Relaxed structures: PbBi2Po4

One point defect at a time was put into PbBi2Po4: Pb-on-Bi antisite; Bi interstitial. The perfect cell has 28 atoms. In each cell the atoms and the lattice relaxed.

PbBi2Po4 (R-3m), relaxed in rVV10 (our DFT code):
{"group": "R-3m", "cell": {"a": 4.634, "c": 43.167}, "sites": [["Bi", "6c", 0, 0, 0.4284], ["Pb", "3a", 0, 0, 0], ["Po", "6c", 0, 0, 0.1363], ["Po", "6c", 0, 0, 0.2865]]}

PbBi2Po4 (R-3m), relaxed in LDA (CP2K):
{"group": "R-3m", "cell": {"a": 4.499, "c": 41.824}, "sites": [["Bi", "6c", 0, 0, 0.4276], ["Pb", "3a", 0, 0, 0], ["Po", "6c", 0, 0, 0.1364], ["Po", "6c", 0, 0, 0.2875]]}

A neutral Pb-on-Bi antisite in PbBi2Po4 (R-3m), 28-atom cell, relaxed in r2SCAN+rVV10 (our DFT code):
{"group": "R3m", "cell": {"a": 9.062, "c": 43.05}, "sites": [["Bi", "3a", 0, 0, 0.927], ["Bi", "9b", 0.167, 0.3341, 0.2611], ["Bi", "9b", 0.1683, 0.3365, 0.4049], ["Pb", "3a", 0, 0, 0.0729], ["Pb", "3a", 0, 0, 0.4989], ["Pb", "9b", 0.1671, 0.3343, 0.8331], ["Po", "3a", 0, 0, 0.213], ["Po", "3a", 0, 0, 0.3647], ["Po", "3a", 0, 0, 0.6354], ["Po", "3a", 0, 0, 0.7871], ["Po", "9b", 0.0003, 0.5002, 0.6355], ["Po", "9b", 0.0029, 0.5014, 0.3643], ["Po", "9b", 0.167, 0.3341, 0.5467], ["Po", "9b", 0.1682, 0.3364, 0.1214]]}

A neutral Pb-on-Bi antisite in PbBi2Po4 (R-3m), 28-atom cell, relaxed in rVV10 (our DFT code):
{"group": "R3m", "cell": {"a": 9.256, "c": 43.212}, "sites": [["Bi", "3a", 0, 0, 0.5718], ["Bi", "9b", 0.0005, 0.5002, 0.5716], ["Bi", "9b", 0.0031, 0.5016, 0.4292], ["Pb", "3a", 0, 0, 0.0007], ["Pb", "3a", 0, 0, 0.4277], ["Pb", "9b", 0.0015, 0.5008, 0.0003], ["Po", "3a", 0, 0, 0.1366], ["Po", "3a", 0, 0, 0.2866], ["Po", "3a", 0, 0, 0.7132], ["Po", "3a", 0, 0, 0.8634], ["Po", "9b", 0.0011, 0.5006, 0.8634], ["Po", "9b", 0.0019, 0.5009, 0.2861], ["Po", "9b", 0.0028, 0.5014, 0.7124], ["Po", "9b", 0.1682, 0.3364, 0.4704]]}

A neutral Pb-on-Bi antisite in PbBi2Po4 (R-3m), 28-atom cell, relaxed in LDA (CP2K):
{"group": "R3m", "cell": {"a": 8.966, "c": 41.934}, "sites": [["Bi", "3a", 0, 0, 0.0732], ["Bi", "9b", 0.0007, 0.5004, 0.0719], ["Bi", "9b", 0.0021, 0.5011, 0.9283], ["Pb", "3a", 0, 0, 0.502], ["Pb", "3a", 0, 0, 0.9278], ["Pb", "9b", 0.0003, 0.5001, 0.5], ["Po", "3a", 0, 0, 0.2123], ["Po", "3a", 0, 0, 0.3628], ["Po", "3a", 0, 0, 0.6365], ["Po", "3a", 0, 0, 0.7874], ["Po", "9b", 0.0001, 0.5001, 0.6367], ["Po", "9b", 0.1667, 0.3334, 0.5453], ["Po", "9b", 0.1667, 0.3335, 0.1205], ["Po", "9b", 0.1671, 0.3342, 0.6966]]}

A neutral Bi interstitial in PbBi2Po4 (R-3m), 28-atom cell, relaxed in r2SCAN+rVV10 (our DFT code):
{"group": "R-3m", "cell": {"a": 9.141, "c": 45.391}, "sites": [["Bi", "3a", 0, 0, 0], ["Bi", "6c", 0, 0, 0.0797], ["Bi", "18h", 0.0084, 0.5042, 0.0787], ["Pb", "3b", 0, 0, 0.5], ["Pb", "9d", 0, 0.5, 0.5], ["Po", "6c", 0, 0, 0.2105], ["Po", "6c", 0, 0, 0.3718], ["Po", "18h", 0.0018, 0.5009, 0.79], ["Po", "18h", 0.0071, 0.5035, 0.3736]]}

A neutral Bi interstitial in PbBi2Po4 (R-3m), 28-atom cell, relaxed in rVV10 (our DFT code):
{"group": "R-3m", "cell": {"a": 9.358, "c": 44.916}, "sites": [["Bi", "3a", 0, 0, 0], ["Bi", "6c", 0, 0, 0.0788], ["Bi", "18h", 0.0096, 0.5048, 0.0769], ["Pb", "3b", 0, 0, 0.5], ["Pb", "9d", 0, 0.5, 0.5], ["Po", "6c", 0, 0, 0.2115], ["Po", "6c", 0, 0, 0.3683], ["Po", "18h", 0.0016, 0.5008, 0.7892], ["Po", "18h", 0.0146, 0.5073, 0.3711]]}

A neutral Bi interstitial in PbBi2Po4 (R-3m), 28-atom cell, relaxed in LDA (CP2K):
{"group": "R-3m", "cell": {"a": 9.035, "c": 44.507}, "sites": [["Bi", "3b", 0, 0, 0.5], ["Bi", "6c", 0, 0, 0.4195], ["Bi", "18h", 0.0088, 0.5044, 0.5789], ["Pb", "3a", 0, 0, 0], ["Pb", "9e", 0, 0.5, 0], ["Po", "6c", 0, 0, 0.129], ["Po", "6c", 0, 0, 0.2902], ["Po", "18h", 0.0013, 0.5007, 0.2907], ["Po", "18h", 0.0098, 0.5049, 0.873]]}
